Relaxed surfaces of K2Sn2O3 (I213)

Miller indices refer to the conventional cell with roughly a = 8.3 Å. A slab's termination, or an adsorbate's site, needn't be the most stable one. Unless it was free, the lattice is the bulk crystal's, which may come from another functional.

A (201) slab with NH added as an adsorbate (HK16NO24Sn16), relaxed in RPBE with the first 31 atoms held:
58
Lattice="8.7423 0 0 0 19.5484 0 0 0 23.3279" pbc="T T F"
Sn 0.542 5.332 6.266
K 2.404 18.431 6.796
K 6.428 18.588 6.797
O 8.653 3.635 6.981
O 4.287 0.79 7.498
O 2.231 5.495 7.558
Sn 4.198 5.882 7.639
Sn 0.158 15.631 7.626
O 0.232 10.834 7.701
O 2.286 15.639 7.668
Sn 4.294 15.439 7.926
K 6.468 2.78 8.137
K 6.842 12.349 8.251
O 8.739 17.689 8.275
K 2.097 2.834 8.403
K 2.065 12.48 8.542
O 4.596 17.398 8.46
Sn 4.467 19.506 9.308
O 4.506 4.887 9.437
O 6.557 9.654 9.376
Sn 8.647 9.902 9.394
O 8.608 14.661 9.437
O 6.557 0.12 9.497
Sn 8.647 19.42 9.479
Sn 4.467 9.817 9.565
O 4.371 11.789 10.294
K 2.128 16.59 10.337
K 2.243 6.765 10.44
K 6.614 16.693 10.388
K 6.499 6.868 10.491
O 0 11.669 10.534
N 4.596 14.939 10.155
H 4.387 15.798 10.682
Sn 8.74 13.627 11.266
O 2.274 3.761 11.437
Sn 4.335 4 11.358
O 4.176 8.727 11.423
Sn 4.04 13.438 11.449
O 0.211 18.448 11.426
Sn 0.165 4.07 11.464
O 2.039 13.725 11.549
K 6.42 10.995 12.295
K 6.517 1.109 12.405
O 0.326 6.103 12.439
K 2.131 1.089 12.588
O 4.458 5.723 12.585
K 2.366 10.978 12.652
Sn 8.688 8.057 12.916
O 6.681 7.837 13.136
O 4.576 12.683 13.144
O 8.6 3.15 13.211
Sn 4.554 7.772 13.227
Sn 8.569 17.558 13.238
O 6.618 18.043 13.33
O 4.31 0.389 13.882
K 2.119 4.79 14.047
K 6.82 5.016 14.044
Sn 4.954 18.262 14.634
